Relaxed structures: P41212 SiO2(100) on F-43m GaAs(110)

2 cells of SiO2(100) on 3 of GaAs(110), with [001] along [1-1-2]; the film is strained by +0.9% and −1.2% in the plane and −0.1% along its normal. The learned potential PET-MAD placed the film on the substrate, for up to three pairs of terminations. DFT then relaxed up to 6 Å on each side of the interface, with the rest of the substrate held and the rest of the film rigid, and the same atoms of each slab alone.

The strained slab of P41212 SiO2(100) alone (64 O and 32 Si atoms), relaxed in r2SCAN+rVV10:
96
Lattice="3.9949 5.6497 0 -7.9899 5.6497 0 0 0 32" pbc="T T F"
O -1.576 2.709 6.821
O -5.588 5.556 6.821
O -0.364 5.2 7.304
O -4.344 8.031 7.306
O 1.093 3.142 7.389
O -2.912 5.962 7.378
Si -0.532 3.52 7.577
Si -1.417 6.314 7.57
Si -4.534 6.353 7.574
Si -5.4 9.141 7.571
O 3.058 4.914 8.046
O -0.944 7.736 8.044
O -0.701 3.539 9.234
O -4.688 6.36 9.234
Si 3.205 5.528 9.563
Si -0.793 8.35 9.562
O 2.192 6.75 9.766
O -1.802 9.574 9.765
O -3.296 3.21 9.856
O -7.288 6.037 9.858
Si -1.776 2.691 10.079
Si -5.768 5.516 10.077
O 2.761 4.261 10.479
O -1.235 7.084 10.479
O -1.385 2.906 11.636
O -5.379 5.732 11.635
Si -1.343 6.573 12.013
Si -5.338 9.398 12.013
O -0.346 5.321 12.21
O -4.341 8.146 12.21
O 1.165 3.222 12.353
O -2.83 6.047 12.353
Si -0.349 3.743 12.548
Si -4.344 6.568 12.548
O 3.101 4.975 12.959
O -0.894 7.8 12.959
O -0.803 3.495 14.074
O -4.798 6.32 14.074
Si 3.179 5.484 14.487
Si -0.816 8.308 14.487
O 2.182 6.735 14.685
O -1.813 9.56 14.685
O -3.323 3.186 14.827
O -7.318 6.01 14.827
Si -1.811 2.664 15.022
Si -5.806 5.489 15.022
O 2.731 4.256 15.433
O -1.264 7.081 15.433
O -1.356 2.91 16.549
O -5.351 5.735 16.549
Si -1.343 6.573 16.96
Si -5.338 9.398 16.96
O -0.346 5.321 17.157
O -4.341 8.146 17.157
O 1.165 3.222 17.301
O -2.83 6.047 17.301
Si -0.349 3.743 17.495
Si -4.344 6.568 17.495
O 3.101 4.975 17.907
O -0.894 7.8 17.907
O -0.803 3.495 19.021
O -4.798 6.32 19.021
Si 3.179 5.484 19.434
Si -0.816 8.308 19.434
O 2.182 6.735 19.632
O -1.813 9.56 19.632
O -3.323 3.186 19.774
O -7.318 6.01 19.774
Si -1.811 2.664 19.969
Si -5.806 5.489 19.969
O 2.731 4.256 20.38
O -1.264 7.081 20.38
O -1.366 2.93 21.509
O -5.361 5.755 21.509
Si 2.662 3.787 21.922
Si -1.333 6.612 21.922
O -0.336 5.351 22.127
O -4.33 8.175 22.127
O 1.172 3.226 22.234
O -2.823 6.051 22.234
Si -0.319 3.776 22.418
Si -4.314 6.601 22.418
O 3.097 5.052 22.81
O -0.898 7.877 22.81
O -0.863 3.454 23.939
O -4.858 6.279 23.939
Si -2.063 2.539 24.384
Si -6.058 5.364 24.384
Si 3.015 5.262 24.459
Si -0.98 8.087 24.459
O 2.09 6.66 24.604
O -1.905 9.485 24.604
O -3.448 3.18 24.706
O -7.442 6.005 24.706
O 2.608 4.048 25.28
O -1.387 6.873 25.28

The interface (36 As, 36 Ga, 64 O and 32 Si atoms), relaxed in r2SCAN+rVV10:
168
Lattice="3.9949 5.6497 0 -7.9899 5.6497 0 0 0 57.6" pbc="T T F"
As -0.008 1.229 6.94
As -4.003 6.878 6.94
As -0.008 6.878 6.94
Ga -2.005 2.421 7.609
Ga -6 8.071 7.609
Ga -2.005 8.071 7.609
Ga -0.001 0.015 9.093
Ga -3.996 5.665 9.093
Ga -0.001 5.665 9.093
As -5.995 4.246 9.193
As -2 4.246 9.193
As 1.995 4.246 9.193
As -0.001 1.387 11.159
Ga -1.998 2.811 11.191
As -3.996 7.037 11.159
As -0.001 7.037 11.159
Ga -5.993 8.46 11.191
Ga -1.998 8.46 11.191
Ga 0 0 13.172
As -5.992 4.237 13.172
As -1.998 4.237 13.172
As 1.998 4.237 13.172
Ga -3.995 5.65 13.172
Ga 0 5.65 13.172
As 0 1.412 15.17
Ga -1.998 2.825 15.17
Ga 1.998 2.825 15.17
As -3.995 7.062 15.17
As 0 7.062 15.17
Ga -1.998 8.475 15.17
Ga 0 0 17.167
As -5.992 4.237 17.167
As -1.998 4.237 17.167
As 1.998 4.237 17.167
Ga -3.995 5.65 17.167
Ga 0 5.65 17.167
As 0 1.412 19.165
Ga -1.998 2.825 19.165
Ga 1.998 2.825 19.165
As -3.995 7.062 19.165
As 0 7.062 19.165
Ga -1.998 8.475 19.165
Ga 0 0 21.162
As -5.992 4.237 21.162
As -1.998 4.237 21.162
As 1.998 4.237 21.162
Ga -3.995 5.65 21.162
Ga 0 5.65 21.162
As 0 1.412 23.16
Ga -1.998 2.825 23.16
Ga 1.998 2.825 23.16
As -3.995 7.062 23.16
As 0 7.062 23.16
Ga -1.998 8.475 23.16
As -5.986 4.272 25.09
Ga 3.942 5.614 25.072
As 1.974 4.192 25.157
Ga -3.966 5.67 25.216
Ga 0.019 5.656 25.167
As -1.986 4.224 25.264
As -0.024 1.335 27.034
Ga -1.991 8.484 27.029
Ga 1.944 2.783 27.168
As -3.988 7.1 27.243
As 0.031 7.094 27.196
Ga -1.955 2.849 27.371
Ga 3.71 5.344 28.826
As -5.926 4.386 28.87
Ga 0.135 5.332 28.864
As 1.905 3.816 29.352
As -2.037 4.482 29.513
Ga -4.118 6.046 29.491
O -0.745 1.082 29.948
O -1.541 8.674 30.039
Si -0.422 1.004 31.497
Si -0.891 8.801 31.51
O -3.336 2.663 31.647
Si -1.932 3.49 31.729
Si -5.239 6.21 31.721
O -6.855 6.305 31.73
O -0.73 2.483 32.1
O -4.905 4.658 32.08
O 2.614 5.541 32.209
O -1.801 7.83 32.411
O -1.863 4.564 32.942
O -4.757 7.084 32.996
Si 2 5.197 33.662
O 0.441 5.649 33.76
O 2.039 3.604 33.972
Si -2.026 7.988 33.996
Si -1.073 5.242 34.197
Si -4.853 8.105 34.24
O -3.384 8.781 34.345
O -1.993 6.506 34.613
O -0.805 8.832 34.614
O 2.982 5.987 34.675
O -0.97 4.423 35.58
O -5.109 7.38 35.657
Si -0.436 0.533 36.161
Si -4.431 3.358 36.161
O -2.918 2.836 36.358
O -6.913 5.66 36.358
O -0.436 2.111 36.502
O -4.431 4.936 36.502
Si -1.432 3.364 36.697
Si -5.427 6.189 36.697
O 2.551 5.351 37.108
O -1.443 8.176 37.108
O -1.349 3.876 38.223
O -5.344 6.7 38.223
Si 2.098 5.107 38.635
Si -1.897 7.932 38.635
O 0.586 5.63 38.833
O -3.409 8.455 38.833
O 2.097 3.53 38.975
O -1.898 6.354 38.975
Si -0.902 5.102 39.17
Si -4.897 7.927 39.17
O 3.106 5.939 39.581
O -0.889 8.764 39.581
O -0.982 4.591 40.697
O -4.977 7.416 40.697
Si -0.436 0.533 41.108
Si -4.431 3.358 41.108
O -2.918 2.836 41.305
O -6.913 5.66 41.305
O -0.436 2.111 41.449
O -4.431 4.936 41.449
Si -1.432 3.364 41.644
Si -5.427 6.189 41.644
O 2.551 5.351 42.055
O -1.443 8.176 42.055
O -1.349 3.876 43.17
O -5.344 6.7 43.17
Si 2.098 5.107 43.582
Si -1.897 7.932 43.582
O 0.586 5.63 43.78
O -3.409 8.455 43.78
O 2.097 3.53 43.922
O -1.898 6.354 43.922
Si -0.902 5.102 44.117
Si -4.897 7.927 44.117
O 3.106 5.939 44.528
O -0.889 8.764 44.528
O -0.932 4.605 45.657
O -4.927 7.43 45.657
Si -0.311 0.566 45.994
Si -4.306 3.391 45.994
O -2.824 2.794 46.097
O -6.819 5.619 46.097
O -0.319 2.132 46.349
O -4.314 4.957 46.349
Si -1.378 3.345 46.576
Si -5.372 6.17 46.576
O 2.759 5.406 47.078
O -1.236 8.231 47.078
O -1.422 3.771 48.109
Si 1.751 4.785 48.101
O -5.417 6.596 48.109
Si -2.244 7.61 48.101
O 0.441 5.579 48.374
O -3.553 8.404 48.374
O 1.985 3.388 48.71
O -2.01 6.212 48.71
Si -0.971 4.952 49.173
Si -4.966 7.777 49.173
O -0.803 4.673 50.649
O -4.798 7.498 50.649

The strained slab of P41212 SiO2(100) alone (64 O and 32 Si atoms), relaxed in r2SCAN+rVV10:
96
Lattice="3.9949 5.6497 0 -7.9899 5.6497 0 0 0 33.6" pbc="T T F"
O -1.215 8.787 6.02
O -1.486 2.566 7.322
Si -1.092 9.077 7.498
O -6.085 4.764 8.031
O -3.662 3.967 8.192
Si -1.111 1.431 8.431
O 0.529 1.392 8.524
Si -2.197 3.491 8.526
O 2.395 5.539 8.561
O -1.592 7.956 8.618
Si -6.197 6.138 8.693
O -1.324 4.684 9.17
O -1.896 2.261 9.621
O -5.082 6.78 9.593
Si 2.009 5.138 10.103
Si -1.942 8.02 10.161
O 2.014 3.525 10.303
O -3.42 8.665 10.412
O 0.593 5.741 10.527
Si -0.957 5.311 10.61
Si -4.874 8.046 10.637
O -1.954 6.554 10.837
O 3.188 5.795 11.006
O -0.877 8.912 10.985
O -1.053 4.458 11.97
O -5.047 7.438 12.112
Si -0.437 0.526 12.528
Si -4.432 3.351 12.528
O -2.919 2.829 12.725
O -6.914 5.654 12.725
O -0.437 2.104 12.869
O -4.432 4.929 12.869
Si -1.432 3.357 13.064
Si -5.427 6.182 13.064
O 2.551 5.344 13.475
O -1.444 8.169 13.475
O -1.35 3.869 14.59
O -5.345 6.694 14.59
Si 2.098 5.1 15.002
Si -1.897 7.925 15.002
O 0.585 5.623 15.2
O -3.41 8.448 15.2
O 2.097 3.523 15.342
O -1.898 6.348 15.342
Si -0.903 5.095 15.537
Si -4.897 7.92 15.537
O 3.105 5.933 15.948
O -0.89 8.757 15.948
O -0.983 4.584 17.064
O -4.978 7.409 17.064
Si -0.437 0.526 17.475
Si -4.432 3.351 17.475
O -2.919 2.829 17.672
O -6.914 5.654 17.672
O -0.437 2.104 17.816
O -4.432 4.929 17.816
Si -1.432 3.357 18.011
Si -5.427 6.182 18.011
O 2.551 5.344 18.422
O -1.444 8.169 18.422
O -1.35 3.869 19.537
O -5.345 6.694 19.537
Si 2.098 5.1 19.949
Si -1.897 7.925 19.949
O 0.585 5.623 20.148
O -3.41 8.448 20.148
O 2.097 3.523 20.289
O -1.898 6.348 20.289
Si -0.903 5.095 20.485
Si -4.897 7.92 20.485
O 3.105 5.933 20.895
O -0.89 8.757 20.895
O -0.933 4.598 22.025
O -4.928 7.423 22.025
Si -0.311 0.559 22.361
Si -4.306 3.384 22.361
O -2.824 2.787 22.464
O -6.819 5.612 22.464
O -0.32 2.125 22.716
O -4.315 4.95 22.716
Si -1.378 3.338 22.943
Si -5.373 6.163 22.943
O 2.758 5.399 23.445
O -1.237 8.224 23.445
O -1.422 3.764 24.476
Si 1.75 4.778 24.468
O -5.417 6.589 24.476
Si -2.245 7.603 24.468
O 0.441 5.572 24.742
O -3.554 8.397 24.742
O 1.984 3.381 25.078
O -2.011 6.205 25.078
Si -0.972 4.945 25.54
Si -4.967 7.77 25.54
O -0.803 4.667 27.016
O -4.798 7.491 27.016
